Relaxed structures from a DFT study of an adlayer of atomic N on Ru(0001)

They can include metastable forms and reference structures, such as a clean host or a free molecule. Learned potentials proposed many of the starting structures, and made any amorphous part.

A slab (N8Ru64), relaxed in rev-vdW-DF2 with the first 32 atoms held:
72
Lattice="10.8425 0 0 -5.4212 9.3898 0 0 0 22.5" pbc="T T F"
Ru 0 1.565 6
Ru 2.711 1.565 6
Ru 5.421 1.565 6
Ru 8.132 1.565 6
Ru -1.355 3.912 6
Ru 1.355 3.912 6
Ru 4.066 3.912 6
Ru 6.777 3.912 6
Ru -2.711 6.26 6
Ru 0 6.26 6
Ru 2.711 6.26 6
Ru 5.421 6.26 6
Ru -4.066 8.607 6
Ru -1.355 8.607 6
Ru 1.355 8.607 6
Ru 4.066 8.607 6
Ru 1.355 0.783 8.138
Ru 4.066 0.783 8.138
Ru 6.777 0.783 8.138
Ru 9.487 0.783 8.138
Ru 0 3.13 8.138
Ru 2.711 3.13 8.138
Ru 5.421 3.13 8.138
Ru 8.132 3.13 8.138
Ru -1.355 5.477 8.138
Ru 1.355 5.477 8.138
Ru 4.066 5.477 8.138
Ru 6.777 5.477 8.138
Ru -2.711 7.825 8.138
Ru 0 7.825 8.138
Ru 2.711 7.825 8.138
Ru 5.421 7.825 8.138
Ru 0.007 1.546 10.264
Ru 2.699 1.552 10.266
Ru 5.425 1.553 10.302
Ru 8.116 1.565 10.263
Ru -1.37 3.921 10.301
Ru 1.375 3.896 10.283
Ru 4.05 3.926 10.265
Ru 6.772 3.933 10.28
Ru -2.704 6.241 10.264
Ru -0.011 6.247 10.266
Ru 2.715 6.248 10.302
Ru 5.406 6.259 10.263
Ru -4.081 8.616 10.301
Ru -1.336 8.591 10.283
Ru 1.339 8.621 10.265
Ru 4.062 8.628 10.28
Ru 4.1 0.724 12.399
Ru 5.462 3.132 12.389
Ru 0.021 3.161 12.387
Ru 8.094 3.183 12.398
Ru 1.389 5.419 12.399
Ru 2.751 7.827 12.388
Ru -2.69 7.856 12.386
Ru 5.384 7.878 12.398
Ru 1.364 0.743 12.456
Ru 6.747 0.811 12.456
Ru 9.495 0.783 12.467
Ru 2.715 3.135 12.468
Ru -1.347 5.438 12.456
Ru 4.037 5.506 12.457
Ru 6.786 5.479 12.467
Ru 0.004 7.83 12.467
N 2.805 1.459 13.533
N 0.018 1.657 13.527
N 8.091 1.696 13.537
N 4.153 3.879 13.524
N 0.095 6.155 13.533
N -2.692 6.353 13.526
N 5.381 6.391 13.537
N 1.442 8.574 13.524

A slab (N8Ru64), relaxed in rev-vdW-DF2 with the first 32 atoms held:
72
Lattice="10.8425 0 0 -5.4212 9.3898 0 0 0 22.5" pbc="T T F"
Ru 0 1.565 6
Ru 2.711 1.565 6
Ru 5.421 1.565 6
Ru 8.132 1.565 6
Ru -1.355 3.912 6
Ru 1.355 3.912 6
Ru 4.066 3.912 6
Ru 6.777 3.912 6
Ru -2.711 6.26 6
Ru 0 6.26 6
Ru 2.711 6.26 6
Ru 5.421 6.26 6
Ru -4.066 8.607 6
Ru -1.355 8.607 6
Ru 1.355 8.607 6
Ru 4.066 8.607 6
Ru 1.355 0.783 8.138
Ru 4.066 0.783 8.138
Ru 6.777 0.783 8.138
Ru 9.487 0.783 8.138
Ru 0 3.13 8.138
Ru 2.711 3.13 8.138
Ru 5.421 3.13 8.138
Ru 8.132 3.13 8.138
Ru -1.355 5.477 8.138
Ru 1.355 5.477 8.138
Ru 4.066 5.477 8.138
Ru 6.777 5.477 8.138
Ru -2.711 7.825 8.138
Ru 0 7.825 8.138
Ru 2.711 7.825 8.138
Ru 5.421 7.825 8.138
Ru 8.13 1.553 10.246
Ru -0.003 1.545 10.273
Ru 2.7 1.552 10.259
Ru 5.428 1.554 10.287
Ru -1.359 3.916 10.298
Ru 1.372 3.913 10.31
Ru 4.056 3.924 10.268
Ru 6.778 3.925 10.277
Ru -2.697 6.238 10.269
Ru 0.001 6.233 10.268
Ru 2.711 6.238 10.282
Ru 5.417 6.251 10.289
Ru -4.073 8.621 10.295
Ru -1.355 8.596 10.274
Ru 1.348 8.616 10.275
Ru 4.065 8.63 10.289
Ru 4.119 0.719 12.391
Ru 6.716 0.759 12.404
Ru 5.462 3.134 12.388
Ru 0.013 3.169 12.405
Ru 8.095 3.175 12.39
Ru -2.709 7.877 12.383
Ru 0.005 7.908 12.39
Ru 2.71 7.878 12.387
Ru 5.415 7.881 12.396
Ru 1.354 0.752 12.457
Ru 9.46 0.766 12.472
Ru 2.725 3.124 12.473
Ru -1.35 5.447 12.467
Ru 1.354 5.473 12.475
Ru 4.069 5.493 12.476
Ru 6.796 5.474 12.457
N 2.796 1.451 13.524
N 8.006 1.624 13.499
N -0.007 1.652 13.524
N 4.172 3.835 13.548
N -2.695 6.368 13.52
N 0.001 6.362 13.517
N 5.467 6.408 13.547
N 2.69 6.416 13.551

A slab (N10Ru64), relaxed in rev-vdW-DF2 with the first 32 atoms held:
74
Lattice="10.8425 0 0 -5.4212 9.3898 0 0 0 22.5" pbc="T T F"
Ru 0 1.565 6
Ru 2.711 1.565 6
Ru 5.421 1.565 6
Ru 8.132 1.565 6
Ru -1.355 3.912 6
Ru 1.355 3.912 6
Ru 4.066 3.912 6
Ru 6.777 3.912 6
Ru -2.711 6.26 6
Ru 0 6.26 6
Ru 2.711 6.26 6
Ru 5.421 6.26 6
Ru -4.066 8.607 6
Ru -1.355 8.607 6
Ru 1.355 8.607 6
Ru 4.066 8.607 6
Ru 1.355 0.783 8.138
Ru 4.066 0.783 8.138
Ru 6.777 0.783 8.138
Ru 9.487 0.783 8.138
Ru 0 3.13 8.138
Ru 2.711 3.13 8.138
Ru 5.421 3.13 8.138
Ru 8.132 3.13 8.138
Ru -1.355 5.477 8.138
Ru 1.355 5.477 8.138
Ru 4.066 5.477 8.138
Ru 6.777 5.477 8.138
Ru -2.711 7.825 8.138
Ru 0 7.825 8.138
Ru 2.711 7.825 8.138
Ru 5.421 7.825 8.138
Ru 5.42 1.565 10.237
Ru 8.134 1.564 10.247
Ru 1.348 3.927 10.249
Ru 4.07 3.922 10.241
Ru 0.012 6.272 10.232
Ru 5.425 6.266 10.226
Ru -1.358 8.601 10.242
Ru -0.015 1.559 10.258
Ru 2.715 1.574 10.295
Ru -1.353 3.909 10.311
Ru 6.775 3.908 10.313
Ru 2.717 6.247 10.304
Ru -2.7 6.257 10.295
Ru -4.086 8.604 10.266
Ru 1.338 8.617 10.3
Ru 4.063 8.613 10.271
Ru 1.368 0.763 12.385
Ru 4.043 0.779 12.437
Ru 2.713 3.142 12.45
Ru 1.358 5.497 12.449
Ru -0.01 7.83 12.449
Ru 2.674 7.807 12.408
Ru 5.444 7.817 12.446
Ru -2.77 7.865 12.393
Ru 6.762 0.786 12.454
Ru 9.485 0.783 12.469
Ru 0.041 3.112 12.459
Ru 5.383 3.105 12.457
Ru -1.357 5.456 12.539
Ru 4.082 5.471 12.457
Ru 6.819 5.477 12.52
Ru 8.122 3.151 12.564
N 3.962 8.505 13.545
N -1.506 8.584 13.544
N 0.133 1.508 13.567
N 5.396 1.544 13.586
N 8.098 1.586 13.609
N 1.352 3.921 13.586
N 4.061 3.919 13.593
N 0.022 6.292 13.59
N 5.474 6.272 13.577
N -2.68 4.715 13.686

A slab (N10Ru64), relaxed in rev-vdW-DF2 with the first 32 atoms held:
74
Lattice="10.8425 0 0 -5.4212 9.3898 0 0 0 22.5" pbc="T T F"
Ru 0 1.565 6
Ru 2.711 1.565 6
Ru 5.421 1.565 6
Ru 8.132 1.565 6
Ru -1.355 3.912 6
Ru 1.355 3.912 6
Ru 4.066 3.912 6
Ru 6.777 3.912 6
Ru -2.711 6.26 6
Ru 0 6.26 6
Ru 2.711 6.26 6
Ru 5.421 6.26 6
Ru -4.066 8.607 6
Ru -1.355 8.607 6
Ru 1.355 8.607 6
Ru 4.066 8.607 6
Ru 1.355 0.783 8.138
Ru 4.066 0.783 8.138
Ru 6.777 0.783 8.138
Ru 9.487 0.783 8.138
Ru 0 3.13 8.138
Ru 2.711 3.13 8.138
Ru 5.421 3.13 8.138
Ru 8.132 3.13 8.138
Ru -1.355 5.477 8.138
Ru 1.355 5.477 8.138
Ru 4.066 5.477 8.138
Ru 6.777 5.477 8.138
Ru -2.711 7.825 8.138
Ru 0 7.825 8.138
Ru 2.711 7.825 8.138
Ru 5.421 7.825 8.138
Ru 1.346 3.917 10.248
Ru -2.715 6.265 10.25
Ru -0.002 6.258 10.239
Ru 1.362 8.604 10.247
Ru -0.005 1.561 10.263
Ru 2.705 1.573 10.302
Ru 5.409 1.578 10.267
Ru 8.127 1.556 10.301
Ru -1.35 3.918 10.299
Ru 4.077 3.914 10.267
Ru 6.77 3.904 10.268
Ru 2.701 6.263 10.3
Ru 5.434 6.259 10.3
Ru -4.067 8.615 10.267
Ru -1.352 8.606 10.299
Ru 4.067 8.607 10.266
Ru 4.038 0.774 12.408
Ru 8.152 3.113 12.403
Ru 4.071 5.506 12.405
Ru 1.382 0.811 12.483
Ru 6.77 0.771 12.452
Ru 9.449 0.795 12.487
Ru -0.02 3.137 12.453
Ru 2.702 3.143 12.453
Ru 5.419 3.132 12.471
Ru -1.346 5.479 12.456
Ru 1.351 5.484 12.458
Ru 6.791 5.481 12.456
Ru -2.697 7.84 12.451
Ru -0.003 7.817 12.451
Ru 2.714 7.807 12.451
Ru 5.429 7.789 12.483
N 5.315 1.485 13.565
N -0.057 1.605 13.59
N 1.358 3.913 13.582
N 6.902 3.861 13.564
N 4.046 4.046 13.567
N -2.714 6.26 13.581
N -0.002 6.262 13.592
N 4.062 8.538 13.59
N -4.003 8.639 13.588
N 1.356 8.613 13.579

A slab (N10Ru64), relaxed in rev-vdW-DF2 with the first 32 atoms held:
74
Lattice="10.8425 0 0 -5.4212 9.3898 0 0 0 22.5" pbc="T T F"
Ru 0 1.565 6
Ru 2.711 1.565 6
Ru 5.421 1.565 6
Ru 8.132 1.565 6
Ru -1.355 3.912 6
Ru 1.355 3.912 6
Ru 4.066 3.912 6
Ru 6.777 3.912 6
Ru -2.711 6.26 6
Ru 0 6.26 6
Ru 2.711 6.26 6
Ru 5.421 6.26 6
Ru -4.066 8.607 6
Ru -1.355 8.607 6
Ru 1.355 8.607 6
Ru 4.066 8.607 6
Ru 1.355 0.783 8.138
Ru 4.066 0.783 8.138
Ru 6.777 0.783 8.138
Ru 9.487 0.783 8.138
Ru 0 3.13 8.138
Ru 2.711 3.13 8.138
Ru 5.421 3.13 8.138
Ru 8.132 3.13 8.138
Ru -1.355 5.477 8.138
Ru 1.355 5.477 8.138
Ru 4.066 5.477 8.138
Ru 6.777 5.477 8.138
Ru -2.711 7.825 8.138
Ru 0 7.825 8.138
Ru 2.711 7.825 8.138
Ru 5.421 7.825 8.138
Ru 5.425 1.571 10.247
Ru 8.135 1.56 10.245
Ru 1.349 3.918 10.245
Ru 4.061 3.92 10.232
Ru 0.011 6.263 10.218
Ru 5.424 6.26 10.244
Ru -1.343 8.588 10.241
Ru 2.713 1.544 10.302
Ru -0.003 1.564 10.253
Ru -1.365 3.914 10.29
Ru 6.761 3.911 10.319
Ru -2.706 6.257 10.308
Ru 2.716 6.264 10.274
Ru -4.081 8.608 10.259
Ru 1.338 8.62 10.306
Ru 4.076 8.618 10.271
Ru 4.075 0.76 12.449
Ru 2.656 3.135 12.372
Ru 0.062 3.151 12.387
Ru 1.383 5.461 12.367
Ru 4.036 5.475 12.427
Ru 2.693 7.823 12.407
Ru 1.373 0.792 12.478
Ru 6.772 0.802 12.453
Ru 9.48 0.814 12.494
Ru 5.362 3.115 12.459
Ru 8.106 3.175 12.547
Ru -1.321 5.448 12.512
Ru 0.021 7.803 12.456
Ru 5.418 7.816 12.487
Ru -2.707 7.858 12.467
Ru 6.785 5.469 12.574
N 3.912 3.889 13.536
N 5.409 1.577 13.586
N 8.092 1.622 13.614
N 0.087 1.744 13.579
N 0.134 6.185 13.556
N 5.404 6.194 13.609
N 3.915 8.546 13.583
N -4.016 8.628 13.627
N -1.322 8.591 13.59
N -2.661 4.732 13.669

A slab (N10Ru64), relaxed in rev-vdW-DF2 with the first 32 atoms held:
74
Lattice="10.8425 0 0 -5.4212 9.3898 0 0 0 22.5" pbc="T T F"
Ru 0 1.565 6
Ru 2.711 1.565 6
Ru 5.421 1.565 6
Ru 8.132 1.565 6
Ru -1.355 3.912 6
Ru 1.355 3.912 6
Ru 4.066 3.912 6
Ru 6.777 3.912 6
Ru -2.711 6.26 6
Ru 0 6.26 6
Ru 2.711 6.26 6
Ru 5.421 6.26 6
Ru -4.066 8.607 6
Ru -1.355 8.607 6
Ru 1.355 8.607 6
Ru 4.066 8.607 6
Ru 1.355 0.783 8.138
Ru 4.066 0.783 8.138
Ru 6.777 0.783 8.138
Ru 9.487 0.783 8.138
Ru 0 3.13 8.138
Ru 2.711 3.13 8.138
Ru 5.421 3.13 8.138
Ru 8.132 3.13 8.138
Ru -1.355 5.477 8.138
Ru 1.355 5.477 8.138
Ru 4.066 5.477 8.138
Ru 6.777 5.477 8.138
Ru -2.711 7.825 8.138
Ru 0 7.825 8.138
Ru 2.711 7.825 8.138
Ru 5.421 7.825 8.138
Ru 8.123 1.564 10.235
Ru 1.359 3.922 10.245
Ru 4.069 3.915 10.242
Ru 0.004 6.273 10.239
Ru 5.41 6.268 10.226
Ru -1.357 8.605 10.239
Ru -0.012 1.564 10.258
Ru 2.704 1.578 10.278
Ru 5.429 1.555 10.264
Ru -1.354 3.91 10.302
Ru 6.782 3.924 10.292
Ru -2.702 6.251 10.281
Ru 2.715 6.262 10.34
Ru -4.088 8.603 10.266
Ru 1.341 8.602 10.279
Ru 4.06 8.612 10.28
Ru 1.373 0.761 12.383
Ru 4.037 0.807 12.373
Ru 2.732 3.117 12.432
Ru 5.415 3.06 12.386
Ru -2.766 7.874 12.378
Ru 6.745 0.799 12.469
Ru 9.498 0.803 12.486
Ru 0.052 3.113 12.452
Ru 8.105 3.16 12.53
Ru -1.351 5.448 12.547
Ru 1.351 5.481 12.468
Ru 4.094 5.459 12.47
Ru 6.822 5.494 12.506
Ru -0.051 7.831 12.464
Ru 2.699 7.814 12.517
Ru 5.452 7.817 12.453
N 4.161 3.795 13.546
N -1.552 8.722 13.542
N 0.144 1.519 13.572
N 8.058 1.633 13.6
N 1.386 3.902 13.585
N -0.008 6.23 13.618
N 5.456 6.252 13.581
N 1.332 8.609 13.606
N 4.096 8.552 13.597
N -2.711 4.731 13.671

A slab (N12Ru64), relaxed in rev-vdW-DF2 with the first 32 atoms held:
76
Lattice="10.8425 0 0 -5.4212 9.3898 0 0 0 22.5" pbc="T T F"
Ru 0 1.565 6
Ru 2.711 1.565 6
Ru 5.421 1.565 6
Ru 8.132 1.565 6
Ru -1.355 3.912 6
Ru 1.355 3.912 6
Ru 4.066 3.912 6
Ru 6.777 3.912 6
Ru -2.711 6.26 6
Ru 0 6.26 6
Ru 2.711 6.26 6
Ru 5.421 6.26 6
Ru -4.066 8.607 6
Ru -1.355 8.607 6
Ru 1.355 8.607 6
Ru 4.066 8.607 6
Ru 1.355 0.783 8.138
Ru 4.066 0.783 8.138
Ru 6.777 0.783 8.138
Ru 9.487 0.783 8.138
Ru 0 3.13 8.138
Ru 2.711 3.13 8.138
Ru 5.421 3.13 8.138
Ru 8.132 3.13 8.138
Ru -1.355 5.477 8.138
Ru 1.355 5.477 8.138
Ru 4.066 5.477 8.138
Ru 6.777 5.477 8.138
Ru -2.711 7.825 8.138
Ru 0 7.825 8.138
Ru 2.711 7.825 8.138
Ru 5.421 7.825 8.138
Ru 5.426 1.562 10.231
Ru 8.125 1.56 10.231
Ru 0.001 6.269 10.231
Ru 5.418 6.262 10.247
Ru -1.35 8.605 10.231
Ru -0.002 1.563 10.252
Ru 2.703 1.57 10.319
Ru -1.36 3.915 10.285
Ru 1.356 3.915 10.252
Ru 4.058 3.924 10.256
Ru 6.773 3.913 10.297
Ru -2.712 6.263 10.297
Ru 2.71 6.257 10.271
Ru -4.08 8.608 10.256
Ru 1.353 8.609 10.31
Ru 4.068 8.61 10.271
Ru 4.077 0.776 12.45
Ru 6.783 0.792 12.448
Ru 0.029 3.113 12.448
Ru 5.385 3.103 12.446
Ru -0.005 7.815 12.448
Ru -2.706 7.87 12.446
Ru 1.357 0.785 12.501
Ru 9.477 0.806 12.463
Ru 2.709 3.127 12.501
Ru 8.123 3.123 12.53
Ru -1.354 5.489 12.53
Ru 1.33 5.474 12.463
Ru 4.075 5.464 12.506
Ru 6.79 5.47 12.548
Ru 2.709 7.826 12.502
Ru 5.437 7.824 12.506
N 0.043 1.606 13.63
N 5.418 1.553 13.592
N 8.09 1.597 13.632
N 4.086 3.842 13.643
N 1.341 3.855 13.63
N -2.674 4.674 13.628
N -0.048 6.28 13.631
N 2.676 6.294 13.637
N -3.994 8.625 13.643
N -1.347 8.617 13.591
N 4.019 8.62 13.637
N 5.498 6.216 13.653

A slab (N12Ru64), relaxed in rev-vdW-DF2 with the first 32 atoms held:
76
Lattice="10.8425 0 0 -5.4212 9.3898 0 0 0 22.5" pbc="T T F"
Ru 0 1.565 6
Ru 2.711 1.565 6
Ru 5.421 1.565 6
Ru 8.132 1.565 6
Ru -1.355 3.912 6
Ru 1.355 3.912 6
Ru 4.066 3.912 6
Ru 6.777 3.912 6
Ru -2.711 6.26 6
Ru 0 6.26 6
Ru 2.711 6.26 6
Ru 5.421 6.26 6
Ru -4.066 8.607 6
Ru -1.355 8.607 6
Ru 1.355 8.607 6
Ru 4.066 8.607 6
Ru 1.355 0.783 8.138
Ru 4.066 0.783 8.138
Ru 6.777 0.783 8.138
Ru 9.487 0.783 8.138
Ru 0 3.13 8.138
Ru 2.711 3.13 8.138
Ru 5.421 3.13 8.138
Ru 8.132 3.13 8.138
Ru -1.355 5.477 8.138
Ru 1.355 5.477 8.138
Ru 4.066 5.477 8.138
Ru 6.777 5.477 8.138
Ru -2.711 7.825 8.138
Ru 0 7.825 8.138
Ru 2.711 7.825 8.138
Ru 5.421 7.825 8.138
Ru 0.002 1.572 10.259
Ru 2.705 1.573 10.259
Ru 5.423 1.572 10.259
Ru 8.127 1.572 10.259
Ru -1.357 3.906 10.262
Ru 1.353 3.9 10.314
Ru 4.064 3.906 10.262
Ru 6.774 3.9 10.314
Ru -2.716 6.267 10.258
Ru 0.002 6.267 10.259
Ru 2.705 6.267 10.258
Ru 5.423 6.267 10.259
Ru -4.068 8.595 10.315
Ru -1.357 8.601 10.262
Ru 1.353 8.595 10.315
Ru 4.064 8.601 10.262
Ru 4.064 0.779 12.448
Ru 9.485 0.779 12.448
Ru -1.357 5.473 12.448
Ru 4.064 5.473 12.448
Ru 1.354 0.782 12.459
Ru 6.775 0.782 12.459
Ru 0.006 3.148 12.494
Ru 2.706 3.144 12.494
Ru 5.427 3.148 12.494
Ru 8.127 3.144 12.494
Ru 1.354 5.477 12.459
Ru 6.775 5.477 12.459
Ru -2.715 7.839 12.494
Ru 0.005 7.843 12.494
Ru 2.706 7.839 12.494
Ru 5.427 7.843 12.494
N 0.047 1.582 13.608
N 2.663 1.58 13.611
N 5.468 1.583 13.608
N 8.084 1.58 13.611
N -1.356 3.914 13.633
N 4.065 3.914 13.633
N -2.759 6.275 13.611
N 0.047 6.277 13.607
N 2.662 6.275 13.611
N 5.468 6.277 13.607
N -1.356 8.609 13.633
N 4.065 8.609 13.633

A slab (N12Ru64), relaxed in rev-vdW-DF2 with the first 32 atoms held:
76
Lattice="10.8425 0 0 -5.4212 9.3898 0 0 0 22.5" pbc="T T F"
Ru 0 1.565 6
Ru 2.711 1.565 6
Ru 5.421 1.565 6
Ru 8.132 1.565 6
Ru -1.355 3.912 6
Ru 1.355 3.912 6
Ru 4.066 3.912 6
Ru 6.777 3.912 6
Ru -2.711 6.26 6
Ru 0 6.26 6
Ru 2.711 6.26 6
Ru 5.421 6.26 6
Ru -4.066 8.607 6
Ru -1.355 8.607 6
Ru 1.355 8.607 6
Ru 4.066 8.607 6
Ru 1.355 0.783 8.138
Ru 4.066 0.783 8.138
Ru 6.777 0.783 8.138
Ru 9.487 0.783 8.138
Ru 0 3.13 8.138
Ru 2.711 3.13 8.138
Ru 5.421 3.13 8.138
Ru 8.132 3.13 8.138
Ru -1.355 5.477 8.138
Ru 1.355 5.477 8.138
Ru 4.066 5.477 8.138
Ru 6.777 5.477 8.138
Ru -2.711 7.825 8.138
Ru 0 7.825 8.138
Ru 2.711 7.825 8.138
Ru 5.421 7.825 8.138
Ru 5.428 1.562 10.247
Ru 8.124 1.564 10.229
Ru 0.005 6.271 10.232
Ru 5.421 6.264 10.233
Ru -0.002 1.566 10.258
Ru 2.703 1.579 10.279
Ru -1.358 3.914 10.292
Ru 1.361 3.909 10.276
Ru 4.061 3.922 10.274
Ru 6.772 3.906 10.3
Ru -2.701 6.252 10.284
Ru 2.719 6.258 10.271
Ru -4.082 8.618 10.28
Ru -1.353 8.601 10.252
Ru 1.346 8.609 10.302
Ru 4.07 8.612 10.259
Ru 6.773 0.781 12.449
Ru 9.479 0.799 12.43
Ru -0.014 7.817 12.445
Ru -2.751 7.852 12.395
Ru 1.346 0.771 12.481
Ru 4.064 0.766 12.457
Ru 0.028 3.127 12.496
Ru 2.712 3.143 12.549
Ru 5.387 3.11 12.501
Ru 8.117 3.127 12.543
Ru -1.356 5.463 12.529
Ru 1.344 5.481 12.464
Ru 4.079 5.471 12.505
Ru 6.809 5.488 12.512
Ru 2.707 7.829 12.484
Ru 5.448 7.855 12.466
N 5.458 1.542 13.618
N 0.012 1.567 13.623
N 8.099 1.594 13.614
N -2.683 4.683 13.64
N -0.051 6.286 13.612
N 2.688 6.315 13.642
N 5.548 6.309 13.602
N -1.476 8.512 13.562
N 4.08 8.609 13.603
N 2.679 1.498 13.653
N 1.29 3.914 13.687
N 4.141 3.913 13.697

A slab (N12Ru64), relaxed in rev-vdW-DF2 with the first 32 atoms held:
76
Lattice="10.8425 0 0 -5.4212 9.3898 0 0 0 22.5" pbc="T T F"
Ru 0 1.565 6
Ru 2.711 1.565 6
Ru 5.421 1.565 6
Ru 8.132 1.565 6
Ru -1.355 3.912 6
Ru 1.355 3.912 6
Ru 4.066 3.912 6
Ru 6.777 3.912 6
Ru -2.711 6.26 6
Ru 0 6.26 6
Ru 2.711 6.26 6
Ru 5.421 6.26 6
Ru -4.066 8.607 6
Ru -1.355 8.607 6
Ru 1.355 8.607 6
Ru 4.066 8.607 6
Ru 1.355 0.783 8.138
Ru 4.066 0.783 8.138
Ru 6.777 0.783 8.138
Ru 9.487 0.783 8.138
Ru 0 3.13 8.138
Ru 2.711 3.13 8.138
Ru 5.421 3.13 8.138
Ru 8.132 3.13 8.138
Ru -1.355 5.477 8.138
Ru 1.355 5.477 8.138
Ru 4.066 5.477 8.138
Ru 6.777 5.477 8.138
Ru -2.711 7.825 8.138
Ru 0 7.825 8.138
Ru 2.711 7.825 8.138
Ru 5.421 7.825 8.138
Ru -0.002 1.566 10.248
Ru 8.128 1.553 10.243
Ru 0.007 6.263 10.224
Ru 5.421 6.26 10.238
Ru -4.081 8.615 10.249
Ru 2.72 1.547 10.298
Ru 5.429 1.551 10.26
Ru -1.367 3.914 10.269
Ru 1.358 3.929 10.256
Ru 4.059 3.922 10.25
Ru 6.773 3.917 10.29
Ru -2.717 6.251 10.284
Ru 2.707 6.26 10.275
Ru -1.342 8.603 10.251
Ru 1.345 8.61 10.298
Ru 4.071 8.616 10.289
Ru 2.682 3.121 12.385
Ru 5.379 3.104 12.438
Ru 0.058 3.159 12.375
Ru -2.718 7.869 12.442
Ru 1.375 0.809 12.47
Ru 4.061 0.776 12.491
Ru 6.774 0.792 12.512
Ru 9.494 0.813 12.512
Ru 8.109 3.132 12.533
Ru -1.356 5.458 12.493
Ru 1.338 5.451 12.478
Ru 4.06 5.463 12.468
Ru -0.018 7.81 12.511
Ru 2.714 7.839 12.549
Ru 5.424 7.834 12.5
Ru 6.759 5.486 12.562
N 5.361 1.619 13.64
N 0.119 1.771 13.585
N 3.943 3.802 13.568
N -2.708 4.696 13.613
N -0.039 6.148 13.627
N 2.662 6.183 13.644
N -1.419 8.628 13.639
N -4.006 8.664 13.627
N 8.137 1.654 13.668
N 5.46 6.22 13.655
N 1.331 8.612 13.711
N 4.084 8.649 13.705

A slab (N14Ru64), relaxed in rev-vdW-DF2 with the first 32 atoms held:
78
Lattice="10.8425 0 0 -5.4212 9.3898 0 0 0 22.5" pbc="T T F"
Ru 0 1.565 6
Ru 2.711 1.565 6
Ru 5.421 1.565 6
Ru 8.132 1.565 6
Ru -1.355 3.912 6
Ru 1.355 3.912 6
Ru 4.066 3.912 6
Ru 6.777 3.912 6
Ru -2.711 6.26 6
Ru 0 6.26 6
Ru 2.711 6.26 6
Ru 5.421 6.26 6
Ru -4.066 8.607 6
Ru -1.355 8.607 6
Ru 1.355 8.607 6
Ru 4.066 8.607 6
Ru 1.355 0.783 8.138
Ru 4.066 0.783 8.138
Ru 6.777 0.783 8.138
Ru 9.487 0.783 8.138
Ru 0 3.13 8.138
Ru 2.711 3.13 8.138
Ru 5.421 3.13 8.138
Ru 8.132 3.13 8.138
Ru -1.355 5.477 8.138
Ru 1.355 5.477 8.138
Ru 4.066 5.477 8.138
Ru 6.777 5.477 8.138
Ru -2.711 7.825 8.138
Ru 0 7.825 8.138
Ru 2.711 7.825 8.138
Ru 5.421 7.825 8.138
Ru 8.127 1.568 10.232
Ru -0.005 6.263 10.232
Ru 5.419 6.261 10.232
Ru 0 1.565 10.262
Ru 2.707 1.567 10.292
Ru 5.418 1.561 10.261
Ru -1.355 3.913 10.283
Ru 1.355 3.912 10.262
Ru 4.059 3.917 10.26
Ru 6.775 3.915 10.282
Ru -2.713 6.26 10.282
Ru 2.709 6.259 10.265
Ru -4.074 8.611 10.26
Ru -1.354 8.613 10.261
Ru 1.345 8.613 10.268
Ru 4.066 8.609 10.265
Ru 1.352 0.782 12.534
Ru 4.064 0.784 12.534
Ru 6.77 0.786 12.489
Ru 9.489 0.783 12.487
Ru 0.029 3.113 12.496
Ru 2.71 3.133 12.534
Ru 5.392 3.115 12.486
Ru 8.131 3.112 12.532
Ru -1.341 5.487 12.532
Ru 1.356 5.476 12.487
Ru 4.063 5.474 12.484
Ru 6.764 5.485 12.535
Ru -0.006 7.829 12.489
Ru 2.709 7.826 12.513
Ru 5.423 7.829 12.484
Ru -2.713 7.858 12.485
N -2.708 4.693 13.588
N 5.495 6.218 13.648
N -0.022 1.623 13.681
N 2.707 1.567 13.733
N 5.438 1.625 13.678
N 8.133 1.652 13.655
N 1.294 3.903 13.681
N 4.124 3.901 13.677
N -0.075 6.216 13.655
N 2.71 6.239 13.689
N -4.027 8.563 13.677
N -1.399 8.563 13.678
N 1.338 8.618 13.69
N 4.083 8.618 13.689

A slab (N14Ru64), relaxed in rev-vdW-DF2 with the first 32 atoms held:
78
Lattice="10.8425 0 0 -5.4212 9.3898 0 0 0 22.5" pbc="T T F"
Ru 0 1.565 6
Ru 2.711 1.565 6
Ru 5.421 1.565 6
Ru 8.132 1.565 6
Ru -1.355 3.912 6
Ru 1.355 3.912 6
Ru 4.066 3.912 6
Ru 6.777 3.912 6
Ru -2.711 6.26 6
Ru 0 6.26 6
Ru 2.711 6.26 6
Ru 5.421 6.26 6
Ru -4.066 8.607 6
Ru -1.355 8.607 6
Ru 1.355 8.607 6
Ru 4.066 8.607 6
Ru 1.355 0.783 8.138
Ru 4.066 0.783 8.138
Ru 6.777 0.783 8.138
Ru 9.487 0.783 8.138
Ru 0 3.13 8.138
Ru 2.711 3.13 8.138
Ru 5.421 3.13 8.138
Ru 8.132 3.13 8.138
Ru -1.355 5.477 8.138
Ru 1.355 5.477 8.138
Ru 4.066 5.477 8.138
Ru 6.777 5.477 8.138
Ru -2.711 7.825 8.138
Ru 0 7.825 8.138
Ru 2.711 7.825 8.138
Ru 5.421 7.825 8.138
Ru -2.716 6.262 10.247
Ru 5.42 6.265 10.248
Ru -0.002 1.569 10.271
Ru 2.705 1.57 10.271
Ru 5.417 1.574 10.26
Ru 8.129 1.572 10.258
Ru -1.357 3.914 10.263
Ru 1.351 3.909 10.287
Ru 4.062 3.912 10.262
Ru 6.774 3.904 10.301
Ru 0.001 6.265 10.277
Ru 2.703 6.266 10.275
Ru -4.069 8.607 10.314
Ru -1.36 8.605 10.264
Ru 1.35 8.6 10.273
Ru 4.064 8.606 10.267
Ru 6.774 5.477 12.436
Ru 1.352 0.784 12.495
Ru 4.063 0.778 12.483
Ru 6.774 0.775 12.471
Ru 9.486 0.78 12.481
Ru 0.004 3.148 12.539
Ru 2.707 3.146 12.537
Ru 5.42 3.134 12.496
Ru 8.133 3.133 12.497
Ru -1.357 5.484 12.481
Ru 1.354 5.48 12.531
Ru 4.065 5.484 12.479
Ru -2.713 7.832 12.501
Ru 0.007 7.827 12.531
Ru 2.703 7.827 12.532
Ru 5.424 7.837 12.504
N 5.44 1.618 13.645
N 8.111 1.619 13.645
N -2.78 6.27 13.615
N 5.486 6.272 13.614
N 0.033 1.518 13.666
N 2.673 1.517 13.666
N -1.418 3.925 13.669
N 1.354 3.907 13.748
N 4.127 3.923 13.667
N -0.014 6.26 13.721
N 2.725 6.262 13.719
N -1.446 8.609 13.677
N 1.353 8.61 13.726
N 4.153 8.612 13.678
